Relaxed structures from a DFT study of the reaction O-H* + O-HfBr3* → (O)2HfBr2* + HBr (later ligand exchange; following O-H* + HfBr4 → O-HfBr3* + HBr; the grafted Hf is bonded to one O and one OH of the surface) on amorphous SiO2 with 4.1 OH per nm²

They can include metastable forms and reference structures, such as a clean host or a free molecule. Learned potentials proposed many of the starting structures, and made any amorphous part.

A slab (Br3H11HfO60Si29), relaxed in r2SCAN+rVV10 with the first 34 atoms held:
104
Lattice="12.0481 0 0 -0.1842 12.0409 0 0 0 27.5" pbc="T T F"
H 6.495 8.504 6
H 1.397 2.37 6.221
H 5.891 4.253 6.189
H 11.44 11.547 6.235
O 0.269 11.591 6.618
O 0.771 2.226 6.933
O 8.161 3.645 7.092
H 10.633 4.226 7.212
Si 6.606 3.958 7.436
Si 6.571 8.685 7.449
Si 0.771 0.764 7.654
O 7.192 10.182 7.743
H 2.94 4.14 7.884
Si 9.444 3.98 8.027
O 5.941 2.668 8.148
O 7.549 7.546 8.092
O 5.076 8.57 8.086
O 2.237 0.405 8.21
O 6.488 5.182 8.481
O 9.145 0.083 8.704
O 11.695 0.874 8.784
O 9.067 5.368 8.81
O 3.884 10.753 8.875
O 9.703 2.679 8.951
Si 7.654 6.183 8.968
Si 7.948 10.878 9
Si 3.326 0.06 9.347
Si 10.2 1.178 9.301
Si 4.285 9.267 9.312
O 8.806 9.659 9.647
O 2.968 8.441 9.835
O 6.863 11.426 10.101
O 5.329 9.28 10.562
O 2.308 11.819 10.685
Si 3.004 4.289 9.332
O 2.979 5.884 9.466
O 4.475 1.167 9.665
Si 5.366 2.522 9.679
O 4.385 3.756 9.984
O 1.809 3.556 10.15
O 7.308 6.441 10.523
Si 2.843 7.019 10.578
O 10.317 1.074 10.904
O 6.506 2.646 10.862
Si 9.223 9.487 11.206
O 1.411 6.788 11.305
O 10.72 9.978 11.47
O 11.735 3.232 11.556
O 4.146 7.018 11.561
Si 1.306 3.283 11.67
O 9.007 7.978 11.71
Si 7.101 11.47 11.706
O 9.042 3.167 11.776
Si 10.448 2.336 11.92
Si 7.649 7.123 11.936
Si 4.95 8.401 11.908
Si 7.608 2.442 12.045
O 7.89 0.861 12.098
O 8.226 10.394 12.095
Si 2.02 0.263 12.151
O 1.962 1.896 12.23
O 0.342 11.767 12.37
O 6.407 8.024 12.483
O 1.704 4.548 12.628
O 5.859 11.221 12.71
Si 1.175 6.088 12.76
O 3.932 9.226 12.844
Si 11.467 10.526 12.794
O 7.937 6.068 13.114
O 11.704 6.087 13.344
O 0.271 9.264 13.319
O 2.764 11.592 13.278
O 10.687 1.786 13.408
O 7.259 2.783 13.622
O 1.957 7.119 13.753
O 10.408 11.149 13.874
Si 3.344 10.234 13.969
Si 1.152 8.403 14.384
Si 5.943 11.213 14.36
Si 10.368 0.614 14.473
H 7.653 4.323 14.684
Si 8.17 6.451 14.686
H 8.045 10.499 14.65
O 8.803 0.814 14.846
O 6.24 0.692 14.865
Si 7.464 1.73 14.903
Si 11.231 6.46 14.876
O 9.691 6.939 14.872
O 2.261 9.458 14.897
O 7.144 10.243 14.882
O 4.569 10.626 14.933
H 7.156 8.434 15.207
O 7.137 7.47 15.337
O 7.881 4.974 15.378
O 0.086 7.729 15.403
O 11.347 0.718 15.746
O 11.433 5.129 15.767
H 11.493 1.567 16.168
O 7.445 2.593 16.24
H 10.981 5.123 16.624
Br 5.003 5.187 17.064
Hf 7.208 4.128 17.397
Br 9.125 5.569 18.223
Br 6.852 2.869 19.5

A slab (Br3H11HfO60Si29), relaxed in r2SCAN+rVV10 with the first 34 atoms held:
104
Lattice="12.0481 0 0 -0.1842 12.0409 0 0 0 27.5" pbc="T T F"
H 6.495 8.504 6
H 1.397 2.37 6.221
H 5.891 4.253 6.189
H 11.44 11.547 6.235
O 0.269 11.591 6.618
O 0.771 2.226 6.933
O 8.161 3.645 7.092
H 10.633 4.226 7.212
Si 6.606 3.958 7.436
Si 6.571 8.685 7.449
Si 0.771 0.764 7.654
O 7.192 10.182 7.743
H 2.94 4.14 7.884
Si 9.444 3.98 8.027
O 5.941 2.668 8.148
O 7.549 7.546 8.092
O 5.076 8.57 8.086
O 2.237 0.405 8.21
O 6.488 5.182 8.481
O 9.145 0.083 8.704
O 11.695 0.874 8.784
O 9.067 5.368 8.81
O 3.884 10.753 8.875
O 9.703 2.679 8.951
Si 7.654 6.183 8.968
Si 7.948 10.878 9
Si 3.326 0.06 9.347
Si 10.2 1.178 9.301
Si 4.285 9.267 9.312
O 8.806 9.659 9.647
O 2.968 8.441 9.835
O 6.863 11.426 10.101
O 5.329 9.28 10.562
O 2.308 11.819 10.685
Si 3.001 4.286 9.331
O 2.978 5.882 9.466
O 4.475 1.167 9.664
Si 5.366 2.521 9.679
O 4.381 3.754 9.985
O 1.802 3.557 10.148
O 7.3 6.448 10.521
Si 2.844 7.018 10.576
O 10.305 1.068 10.904
O 6.507 2.649 10.861
Si 9.233 9.492 11.202
O 1.411 6.788 11.303
O 10.733 9.97 11.463
O 11.729 3.224 11.561
O 4.147 7.017 11.558
Si 1.3 3.279 11.668
O 9.008 7.979 11.704
Si 7.096 11.451 11.716
O 9.037 3.151 11.794
Si 10.447 2.32 11.933
Si 7.645 7.139 11.925
Si 4.941 8.407 11.906
Si 2.017 0.263 12.149
O 7.849 0.854 12.133
Si 7.597 2.437 12.054
O 8.241 10.398 12.081
O 1.963 1.896 12.228
O 0.343 11.763 12.361
O 6.395 8.017 12.495
O 1.706 4.546 12.624
O 5.863 11.152 12.717
Si 1.181 6.086 12.756
O 3.913 9.216 12.843
Si 11.457 10.533 12.796
O 7.943 6.072 13.098
O 11.711 6.077 13.35
O 0.258 9.266 13.327
O 2.761 11.596 13.277
O 10.697 1.767 13.414
O 7.236 2.807 13.628
O 1.956 7.119 13.754
O 10.403 11.16 13.864
Si 3.339 10.239 13.966
Si 1.149 8.408 14.381
Si 5.965 11.167 14.374
Si 10.349 0.604 14.491
H 7.647 4.275 14.623
Si 8.213 6.399 14.661
O 6.232 0.671 14.815
O 8.821 0.929 14.909
Si 7.425 1.729 14.898
Si 11.263 6.442 14.887
O 9.711 6.89 14.897
O 2.258 9.458 14.898
O 7.22 10.36 14.949
O 4.56 10.613 14.934
H 7.232 9.393 15.019
O 7.872 4.925 15.33
O 7.263 7.532 15.323
O 0.097 7.722 15.41
H 6.401 7.231 15.651
O 11.349 0.685 15.754
O 11.486 5.115 15.778
H 11.414 1.505 16.246
O 7.278 2.591 16.245
H 11.045 5.087 16.636
Br 5.019 5.537 16.77
Hf 7.055 4.156 17.324
Br 9.077 5.343 18.249
Br 6.253 3.087 19.404

A slab (Br3H11HfO60Si29), relaxed in r2SCAN+rVV10 with the first 34 atoms held:
104
Lattice="12.0481 0 0 -0.1842 12.0409 0 0 0 27.5" pbc="T T F"
H 6.495 8.504 6
H 1.397 2.37 6.221
H 5.891 4.253 6.189
H 11.44 11.547 6.236
O 0.269 11.59 6.618
O 0.771 2.226 6.933
O 8.161 3.645 7.092
H 10.634 4.226 7.212
Si 6.606 3.958 7.436
Si 6.571 8.685 7.449
Si 0.771 0.764 7.654
O 7.192 10.182 7.744
H 2.94 4.14 7.884
Si 9.444 3.98 8.027
O 5.941 2.668 8.148
O 7.549 7.546 8.092
O 5.076 8.57 8.086
O 2.237 0.405 8.21
O 6.488 5.182 8.481
O 9.145 0.083 8.704
O 11.695 0.874 8.784
O 9.067 5.368 8.81
O 3.884 10.753 8.875
O 9.703 2.679 8.951
Si 7.654 6.183 8.968
Si 7.948 10.878 9
Si 3.326 0.06 9.346
Si 10.2 1.178 9.301
Si 4.285 9.267 9.312
O 8.806 9.659 9.647
O 2.968 8.441 9.835
O 6.863 11.426 10.101
O 5.329 9.28 10.562
O 2.308 11.819 10.685
Si 3.002 4.291 9.332
O 2.986 5.886 9.467
O 4.475 1.166 9.665
Si 5.365 2.523 9.676
O 4.38 3.753 9.985
O 1.802 3.567 10.152
O 7.31 6.432 10.528
Si 2.844 7.02 10.579
O 6.512 2.655 10.848
O 10.322 1.073 10.903
Si 9.217 9.482 11.208
O 1.411 6.791 11.303
O 10.718 9.968 11.465
O 11.736 3.228 11.57
O 4.142 7.024 11.568
Si 1.305 3.288 11.675
O 8.998 7.972 11.715
Si 7.104 11.475 11.708
O 9.052 3.168 11.775
Si 10.452 2.326 11.93
Si 7.641 7.115 11.942
Si 4.947 8.406 11.91
Si 7.613 2.449 12.029
Si 2.018 0.272 12.146
O 7.897 0.869 12.077
O 8.223 10.393 12.095
O 1.971 1.903 12.227
O 0.338 11.777 12.349
O 6.402 8.023 12.484
O 1.701 4.555 12.633
O 5.867 11.249 12.725
Si 1.175 6.096 12.759
O 3.94 9.241 12.848
Si 11.474 10.529 12.778
O 7.911 6.067 13.138
O 11.7 6.109 13.333
O 0.299 9.275 13.292
O 2.756 11.602 13.276
O 10.684 1.771 13.416
O 7.247 2.793 13.597
O 1.959 7.123 13.755
O 10.427 11.144 13.866
Si 3.345 10.251 13.968
Si 1.164 8.419 14.373
Si 5.936 11.248 14.376
Si 10.353 0.597 14.48
Si 8.181 6.504 14.69
O 8.771 0.78 14.801
H 7.646 4.361 14.784
O 9.695 7.018 14.805
H 8.029 10.576 14.78
O 6.223 0.728 14.887
Si 7.465 1.748 14.878
Si 11.226 6.51 14.857
O 2.271 9.466 14.899
O 7.124 10.271 14.915
O 4.56 10.654 14.938
H 7.126 8.462 15.203
O 7.115 7.495 15.325
O 7.956 5.021 15.438
O 0.089 7.765 15.395
O 11.274 0.699 15.789
O 11.403 5.177 15.752
O 7.527 2.651 16.185
H 11.072 1.357 16.465
H 11.224 5.254 16.697
Hf 8.115 4.056 17.417
Br 9.125 6.316 18.039
Br 10.046 2.725 18.298
Br 6.214 4.011 18.965

A slab (Br3H11HfO60Si29), relaxed in r2SCAN+rVV10 with the first 34 atoms held:
104
Lattice="12.0481 0 0 -0.1842 12.0409 0 0 0 25" pbc="T T F"
H 6.495 8.504 6
H 1.397 2.37 6.221
H 5.891 4.253 6.189
H 11.44 11.547 6.236
O 0.269 11.59 6.618
O 0.771 2.226 6.933
O 8.161 3.645 7.092
H 10.634 4.226 7.212
Si 6.606 3.958 7.436
Si 6.571 8.685 7.449
Si 0.771 0.764 7.654
O 7.192 10.182 7.744
H 2.94 4.14 7.884
Si 9.444 3.98 8.027
O 5.941 2.668 8.148
O 7.549 7.546 8.092
O 5.076 8.57 8.086
O 2.237 0.405 8.21
O 6.488 5.182 8.481
O 9.145 0.083 8.704
O 11.695 0.874 8.784
O 9.067 5.368 8.81
O 3.884 10.753 8.875
O 9.703 2.679 8.951
Si 7.654 6.183 8.968
Si 7.948 10.878 9
Si 3.326 0.06 9.346
Si 10.2 1.178 9.301
Si 4.285 9.267 9.312
O 8.806 9.659 9.647
O 2.968 8.441 9.835
O 6.863 11.426 10.101
O 5.329 9.28 10.562
O 2.308 11.819 10.685
Si 3.002 4.291 9.332
O 2.987 5.886 9.467
O 4.475 1.166 9.665
Si 5.365 2.522 9.676
O 4.38 3.753 9.985
O 1.802 3.568 10.152
O 7.31 6.431 10.528
Si 2.844 7.02 10.579
O 6.512 2.654 10.848
O 10.322 1.073 10.903
Si 9.216 9.482 11.208
O 1.41 6.791 11.302
O 10.717 9.967 11.465
O 11.736 3.229 11.567
O 4.141 7.024 11.568
Si 1.305 3.288 11.674
O 8.998 7.972 11.716
Si 7.104 11.476 11.708
O 9.052 3.168 11.775
Si 10.452 2.327 11.929
Si 7.641 7.115 11.942
Si 4.947 8.406 11.91
Si 7.613 2.448 12.029
Si 2.017 0.272 12.146
O 7.899 0.869 12.077
O 8.221 10.392 12.095
O 1.969 1.903 12.226
O 0.337 11.777 12.348
O 6.402 8.023 12.484
O 1.7 4.555 12.633
O 5.866 11.251 12.724
Si 1.173 6.096 12.758
O 3.94 9.241 12.848
Si 11.473 10.53 12.778
O 7.911 6.067 13.139
O 11.698 6.111 13.332
O 0.297 9.276 13.294
O 2.755 11.602 13.277
O 10.687 1.771 13.415
O 7.244 2.792 13.596
O 1.958 7.123 13.754
O 10.424 11.145 13.865
Si 3.345 10.251 13.968
Si 1.163 8.419 14.373
Si 5.936 11.248 14.375
Si 10.353 0.599 14.48
Si 8.18 6.505 14.69
O 8.773 0.785 14.803
H 7.642 4.364 14.788
O 9.695 7.019 14.807
H 8.03 10.568 14.764
O 6.224 0.728 14.888
Si 7.465 1.75 14.878
Si 11.225 6.51 14.856
O 2.271 9.466 14.899
O 7.125 10.27 14.911
O 4.56 10.655 14.937
H 7.124 8.464 15.201
O 7.114 7.498 15.324
O 7.954 5.024 15.44
O 0.088 7.764 15.395
O 11.403 5.177 15.749
O 11.277 0.697 15.787
O 7.523 2.654 16.185
H 11.078 1.356 16.464
H 11.233 5.253 16.696
Hf 8.114 4.057 17.418
Br 9.118 6.318 18.041
Br 10.048 2.726 18.295
Br 6.217 4.006 18.972

A slab (Br2H10HfO60Si29), relaxed in r2SCAN+rVV10 with the first 34 atoms held:
102
Lattice="12.0481 0 0 -0.1842 12.0409 0 0 0 25" pbc="T T F"
H 6.495 8.504 6
H 1.397 2.37 6.221
H 5.891 4.253 6.189
H 11.44 11.547 6.236
O 0.269 11.59 6.618
O 0.771 2.226 6.933
O 8.161 3.645 7.092
H 10.634 4.226 7.212
Si 6.606 3.958 7.436
Si 6.571 8.685 7.449
Si 0.771 0.764 7.654
O 7.192 10.182 7.744
H 2.94 4.14 7.884
Si 9.444 3.98 8.027
O 5.941 2.668 8.148
O 7.549 7.546 8.092
O 5.076 8.57 8.086
O 2.237 0.405 8.21
O 6.488 5.182 8.481
O 9.145 0.083 8.704
O 11.695 0.874 8.784
O 9.067 5.368 8.81
O 3.884 10.753 8.875
O 9.703 2.679 8.951
Si 7.654 6.183 8.968
Si 7.948 10.878 9
Si 3.326 0.06 9.346
Si 10.2 1.178 9.301
Si 4.285 9.267 9.312
O 8.806 9.659 9.647
O 2.968 8.441 9.835
O 6.863 11.426 10.101
O 5.329 9.28 10.562
O 2.308 11.819 10.685
Si 3.024 4.287 9.323
O 3.026 5.884 9.441
O 4.47 1.163 9.659
Si 5.362 2.512 9.662
O 4.393 3.749 9.991
O 1.822 3.556 10.128
O 7.333 6.402 10.543
Si 2.857 7.012 10.552
O 6.536 2.61 10.786
O 10.35 1.1 10.904
O 1.4 6.77 11.226
Si 9.18 9.49 11.222
O 11.755 3.274 11.532
O 10.644 10.052 11.538
O 4.134 7.018 11.564
O 9.046 3.199 11.708
Si 1.325 3.29 11.65
O 9.024 7.962 11.67
Si 7.087 11.497 11.709
Si 10.457 2.391 11.888
Si 4.976 8.379 11.909
Si 7.626 2.447 11.968
Si 7.7 7.075 11.963
Si 1.993 0.26 12.143
O 7.953 0.867 12.069
O 8.128 10.343 12.105
O 1.959 1.896 12.219
O 0.308 11.797 12.393
O 6.415 7.943 12.498
O 1.756 4.561 12.592
Si 1.178 6.089 12.683
O 5.821 11.36 12.713
O 4.005 9.222 12.884
Si 11.372 10.617 12.863
O 8.078 6.065 13.166
O 11.718 6.031 13.283
O 2.727 11.561 13.257
O 10.666 1.908 13.404
O 0.132 9.346 13.447
O 7.159 2.841 13.472
O 1.908 7.172 13.666
O 10.319 11.313 13.912
Si 3.337 10.228 13.964
Si 1.084 8.411 14.37
Si 5.88 11.371 14.364
Si 10.294 0.786 14.498
Si 8.439 6.586 14.68
O 8.529 8.188 14.745
Si 7.36 1.936 14.823
H 7.761 8.781 14.764
H 7.998 10.812 14.811
O 6.167 0.851 14.881
O 8.738 1.069 14.895
Si 11.462 6.183 14.908
O 2.247 9.427 14.872
O 7.107 10.458 14.915
O 4.526 10.723 14.934
O 9.887 6.041 15.146
O 0.076 7.621 15.382
Br 4.038 4.566 15.484
O 0.101 4.962 15.726
O 7.325 5.965 15.683
O 11.261 0.898 15.783
H 1.017 5.054 15.997
O 7.212 2.951 16.066
H 11.398 1.763 16.176
Hf 6.31 4.588 16.503
Br 6.268 4.9 18.954

A slab (Br2H10HfO60Si29), relaxed in r2SCAN+rVV10 with the first 34 atoms held:
102
Lattice="12.0481 0 0 -0.1842 12.0409 0 0 0 25" pbc="T T F"
H 6.495 8.504 6
H 1.397 2.37 6.221
H 5.891 4.253 6.189
H 11.44 11.547 6.236
O 0.269 11.59 6.618
O 0.771 2.226 6.933
O 8.161 3.645 7.092
H 10.634 4.226 7.212
Si 6.606 3.958 7.436
Si 6.571 8.685 7.449
Si 0.771 0.764 7.654
O 7.192 10.182 7.744
H 2.94 4.14 7.884
Si 9.444 3.98 8.027
O 5.941 2.668 8.148
O 7.549 7.546 8.092
O 5.076 8.57 8.086
O 2.237 0.405 8.21
O 6.488 5.182 8.481
O 9.145 0.083 8.704
O 11.695 0.874 8.784
O 9.067 5.368 8.81
O 3.884 10.753 8.875
O 9.703 2.679 8.951
Si 7.654 6.183 8.968
Si 7.948 10.878 9
Si 3.326 0.06 9.346
Si 10.2 1.178 9.301
Si 4.285 9.267 9.312
O 8.806 9.659 9.647
O 2.968 8.441 9.835
O 6.863 11.426 10.101
O 5.329 9.28 10.562
O 2.308 11.819 10.685
Si 3.022 4.284 9.325
O 3.024 5.881 9.447
O 4.471 1.162 9.658
Si 5.365 2.51 9.662
O 4.39 3.744 9.993
O 1.813 3.56 10.129
O 7.339 6.406 10.547
Si 2.859 7.012 10.553
O 6.546 2.61 10.778
O 10.343 1.092 10.903
O 1.401 6.778 11.232
Si 9.189 9.495 11.215
O 11.751 3.26 11.547
O 10.656 10.053 11.514
O 4.136 7.02 11.566
O 9.051 3.18 11.745
Si 1.321 3.286 11.651
O 9.036 7.967 11.674
Si 7.084 11.486 11.717
Si 10.46 2.363 11.911
Si 4.972 8.386 11.911
Si 7.618 2.44 11.978
Si 7.702 7.093 11.959
Si 1.997 0.265 12.141
O 7.939 0.86 12.083
O 8.134 10.335 12.097
O 1.969 1.9 12.217
O 0.311 11.803 12.381
O 6.416 7.952 12.499
O 1.754 4.561 12.591
Si 1.178 6.087 12.682
O 5.821 11.322 12.718
Si 11.373 10.627 12.843
O 3.992 9.218 12.884
O 8.087 6.101 13.181
O 11.717 6.024 13.289
O 2.727 11.567 13.256
O 10.696 1.853 13.411
O 0.126 9.345 13.428
O 7.115 2.847 13.466
O 1.897 7.167 13.678
O 10.312 11.287 13.895
Si 3.341 10.239 13.966
Si 1.081 8.425 14.359
Si 5.907 11.347 14.377
Si 10.259 0.748 14.509
Si 8.466 6.568 14.692
O 8.487 8.205 14.724
H 7.435 9.68 14.655
Si 7.33 1.944 14.821
O 6.164 0.836 14.881
O 8.747 1.172 14.915
Si 11.491 6.181 14.914
O 2.239 9.437 14.866
O 7.192 10.576 14.937
O 4.523 10.727 14.936
O 9.912 6.048 15.183
H 9.196 8.628 15.218
Br 4.017 4.676 15.417
O 0.051 7.648 15.37
O 0.138 4.982 15.747
O 7.35 5.984 15.7
O 11.222 0.799 15.805
H 1.076 5.031 15.947
O 7.132 2.974 16.055
H 11.23 1.602 16.33
Hf 6.266 4.623 16.48
Br 6.184 4.92 18.932

A slab (Br2H10HfO60Si29), relaxed in r2SCAN+rVV10 with the first 34 atoms held:
102
Lattice="12.0481 0 0 -0.1842 12.0409 0 0 0 25" pbc="T T F"
H 6.495 8.504 6
H 1.397 2.37 6.221
H 5.891 4.253 6.189
H 11.44 11.547 6.236
O 0.269 11.59 6.618
O 0.771 2.226 6.933
O 8.161 3.645 7.092
H 10.634 4.226 7.212
Si 6.606 3.958 7.436
Si 6.571 8.685 7.449
Si 0.771 0.764 7.654
O 7.192 10.182 7.744
H 2.94 4.14 7.884
Si 9.444 3.98 8.027
O 5.941 2.668 8.148
O 7.549 7.546 8.092
O 5.076 8.57 8.086
O 2.237 0.405 8.21
O 6.488 5.182 8.481
O 9.145 0.083 8.704
O 11.695 0.874 8.784
O 9.067 5.368 8.81
O 3.884 10.753 8.875
O 9.703 2.679 8.951
Si 7.654 6.183 8.968
Si 7.948 10.878 9
Si 3.326 0.06 9.346
Si 10.2 1.178 9.301
Si 4.285 9.267 9.312
O 8.806 9.659 9.647
O 2.968 8.441 9.835
O 6.863 11.426 10.101
O 5.329 9.28 10.562
O 2.308 11.819 10.685
Si 3.009 4.287 9.339
O 2.978 5.88 9.508
O 4.477 1.168 9.669
Si 5.375 2.521 9.683
O 4.393 3.756 9.986
O 1.821 3.538 10.156
O 7.27 6.429 10.513
Si 2.834 7.03 10.606
O 10.368 1.074 10.896
O 6.523 2.66 10.859
Si 9.225 9.466 11.198
O 1.409 6.79 11.349
O 10.756 9.867 11.427
O 11.748 3.245 11.583
O 4.124 7.06 11.605
Si 1.316 3.271 11.677
O 8.992 7.952 11.674
Si 7.138 11.499 11.716
O 9.091 3.18 11.783
Si 10.479 2.318 11.931
Si 7.623 7.128 11.906
Si 4.953 8.432 11.925
O 7.999 0.881 11.983
Si 7.653 2.445 12.019
Si 2.008 0.244 12.147
O 8.232 10.382 12.088
O 1.938 1.872 12.241
O 0.351 11.685 12.321
O 6.415 8.055 12.472
O 1.734 4.529 12.637
Si 11.521 10.411 12.739
Si 1.192 6.06 12.797
O 5.937 11.409 12.81
O 4.018 9.293 12.907
O 7.881 6.09 13.107
O 0.336 9.172 13.305
O 2.737 11.596 13.291
O 10.733 1.719 13.405
O 11.727 6.028 13.404
O 7.311 2.728 13.599
O 2.002 7.062 13.798
O 10.451 11.014 13.794
Si 3.367 10.283 14.013
Si 10.435 0.468 14.401
Si 1.201 8.35 14.417
Si 5.966 11.384 14.47
Si 8.182 6.635 14.614
O 8.843 0.605 14.688
O 9.685 7.216 14.678
Si 7.706 1.756 14.895
H 7.583 4.52 14.921
Si 11.134 6.501 14.87
O 2.305 9.431 14.915
H 7.997 10.635 14.922
O 7.089 10.314 14.98
O 4.547 10.819 14.97
O 6.387 0.824 15.101
H 7.088 8.568 15.15
O 7.111 7.599 15.276
O 8.087 5.184 15.419
O 0.124 7.65 15.432
O 11.397 0.5 15.678
O 10.846 5.223 15.823
O 8.255 2.727 16.051
H 11.364 1.198 16.349
Hf 9.488 4.141 16.769
Br 11.075 2.657 18.054
Br 8.576 5.458 18.642

A slab (Br2H10HfO60Si29), relaxed in r2SCAN+rVV10 with the first 34 atoms held:
102
Lattice="12.0481 0 0 -0.1842 12.0409 0 0 0 25" pbc="T T F"
H 6.495 8.504 6
H 1.397 2.37 6.221
H 5.891 4.253 6.189
H 11.44 11.547 6.236
O 0.269 11.59 6.618
O 0.771 2.226 6.933
O 8.161 3.645 7.092
H 10.634 4.226 7.212
Si 6.606 3.958 7.436
Si 6.571 8.685 7.449
Si 0.771 0.764 7.654
O 7.192 10.182 7.744
H 2.94 4.14 7.884
Si 9.444 3.98 8.027
O 5.941 2.668 8.148
O 7.549 7.546 8.092
O 5.076 8.57 8.086
O 2.237 0.405 8.21
O 6.488 5.182 8.481
O 9.145 0.083 8.704
O 11.695 0.874 8.784
O 9.067 5.368 8.81
O 3.884 10.753 8.875
O 9.703 2.679 8.951
Si 7.654 6.183 8.968
Si 7.948 10.878 9
Si 3.326 0.06 9.346
Si 10.2 1.178 9.301
Si 4.285 9.267 9.312
O 8.806 9.659 9.647
O 2.968 8.441 9.835
O 6.863 11.426 10.101
O 5.329 9.28 10.562
O 2.308 11.819 10.685
Si 3.007 4.293 9.329
O 2.996 5.889 9.454
O 4.472 1.166 9.663
Si 5.363 2.52 9.673
O 4.382 3.753 9.985
O 1.806 3.577 10.153
O 7.331 6.412 10.541
Si 2.847 7.017 10.569
O 6.513 2.636 10.835
O 10.328 1.083 10.903
Si 9.207 9.477 11.213
O 1.408 6.786 11.279
O 11.728 3.253 11.547
O 10.698 9.985 11.491
O 4.141 7.017 11.562
Si 1.297 3.299 11.67
O 9 7.967 11.716
Si 7.103 11.482 11.701
O 9.038 3.176 11.767
Si 10.445 2.353 11.913
Si 4.953 8.395 11.904
Si 7.604 2.447 12.025
Si 7.655 7.091 11.967
Si 2.013 0.274 12.145
O 7.918 0.865 12.073
O 8.202 10.381 12.099
O 1.953 1.907 12.223
O 0.336 11.777 12.372
O 6.404 8.007 12.478
O 1.684 4.564 12.636
Si 1.168 6.112 12.742
O 5.847 11.269 12.696
O 3.944 9.237 12.838
Si 11.447 10.55 12.806
O 7.936 6.088 13.199
O 11.695 6.152 13.315
O 0.256 9.295 13.345
O 2.764 11.606 13.272
O 10.695 1.812 13.405
O 7.189 2.784 13.566
O 1.962 7.148 13.723
O 10.388 11.189 13.882
Si 3.356 10.25 13.955
Si 5.933 11.26 14.342
Si 1.169 8.428 14.376
Si 10.335 0.657 14.472
H 8.051 10.547 14.559
Si 8.206 6.586 14.738
O 8.768 0.888 14.823
Si 7.411 1.783 14.846
Si 11.216 6.552 14.836
O 9.725 7.155 14.799
O 6.197 0.732 14.864
O 2.281 9.476 14.892
O 7.161 10.322 14.856
O 4.578 10.641 14.925
H 7.127 8.584 15.079
O 7.146 7.638 15.303
O 0.136 7.745 15.42
O 11.345 5.188 15.693
O 8.113 5.315 15.734
O 11.276 0.761 15.776
H 11.344 1.6 16.238
O 7.365 2.596 16.234
H 11.084 5.161 16.619
Hf 7.727 4.194 17.192
Br 9.831 3.917 18.525
Br 5.762 4.951 18.483

A slab (Br2H10HfO60Si29), relaxed in r2SCAN+rVV10 with the first 34 atoms held:
102
Lattice="12.0481 0 0 -0.1842 12.0409 0 0 0 25" pbc="T T F"
H 6.495 8.504 6
H 1.397 2.37 6.221
H 5.891 4.253 6.189
H 11.44 11.547 6.236
O 0.269 11.59 6.618
O 0.771 2.226 6.933
O 8.161 3.645 7.092
H 10.634 4.226 7.212
Si 6.606 3.958 7.436
Si 6.571 8.685 7.449
Si 0.771 0.764 7.654
O 7.192 10.182 7.744
H 2.94 4.14 7.884
Si 9.444 3.98 8.027
O 5.941 2.668 8.148
O 7.549 7.546 8.092
O 5.076 8.57 8.086
O 2.237 0.405 8.21
O 6.488 5.182 8.481
O 9.145 0.083 8.704
O 11.695 0.874 8.784
O 9.067 5.368 8.81
O 3.884 10.753 8.875
O 9.703 2.679 8.951
Si 7.654 6.183 8.968
Si 7.948 10.878 9
Si 3.326 0.06 9.346
Si 10.2 1.178 9.301
Si 4.285 9.267 9.312
O 8.806 9.659 9.647
O 2.968 8.441 9.835
O 6.863 11.426 10.101
O 5.329 9.28 10.562
O 2.308 11.819 10.685
Si 3.015 4.298 9.329
O 3.025 5.894 9.455
O 4.47 1.162 9.656
Si 5.359 2.512 9.661
O 4.381 3.744 9.989
O 1.802 3.608 10.155
O 7.312 6.46 10.517
Si 2.86 7.02 10.569
O 6.533 2.607 10.783
O 10.344 1.1 10.903
Si 9.185 9.478 11.22
O 1.412 6.789 11.267
O 11.725 3.287 11.543
O 10.656 10.035 11.512
O 4.138 7.029 11.579
O 9.028 3.173 11.75
Si 1.293 3.32 11.669
O 9.008 7.967 11.742
Si 7.087 11.494 11.706
Si 10.446 2.375 11.911
Si 4.977 8.394 11.921
Si 7.598 2.436 11.989
Si 7.673 7.068 11.962
Si 2.002 0.289 12.138
O 7.948 0.859 12.073
O 8.144 10.346 12.107
O 1.951 1.925 12.21
O 0.317 11.815 12.372
O 6.413 7.946 12.521
O 1.687 4.583 12.646
Si 1.174 6.133 12.733
O 5.833 11.319 12.708
Si 11.391 10.627 12.824
O 3.99 9.248 12.869
O 8.011 5.913 13.022
O 11.71 6.156 13.336
O 2.752 11.615 13.256
O 10.73 1.845 13.399
O 0.189 9.366 13.382
O 7.061 2.8 13.475
O 1.933 7.203 13.711
O 10.318 11.278 13.88
Si 3.372 10.282 13.957
H 7.869 10.177 14.223
Si 1.139 8.487 14.36
Si 5.946 11.301 14.364
Si 10.277 0.754 14.489
Si 8.577 5.671 14.514
O 9.265 4.199 14.575
Si 7.338 1.912 14.834
O 6.201 0.772 14.898
O 8.747 1.107 14.885
Si 11.293 6.51 14.889
O 9.705 6.783 14.908
O 2.271 9.509 14.876
O 7.174 10.382 14.858
O 4.56 10.718 14.941
H 10.044 4.114 15.141
O 0.107 7.793 15.415
Br 3.949 4.575 15.515
O 7.339 5.777 15.556
O 11.25 0.972 15.764
O 11.543 5.22 15.856
O 7.08 2.878 16.105
H 0.386 4.978 16.119
H 11.15 0.408 16.531
Hf 6.231 4.541 16.502
Br 6.297 4.986 18.937
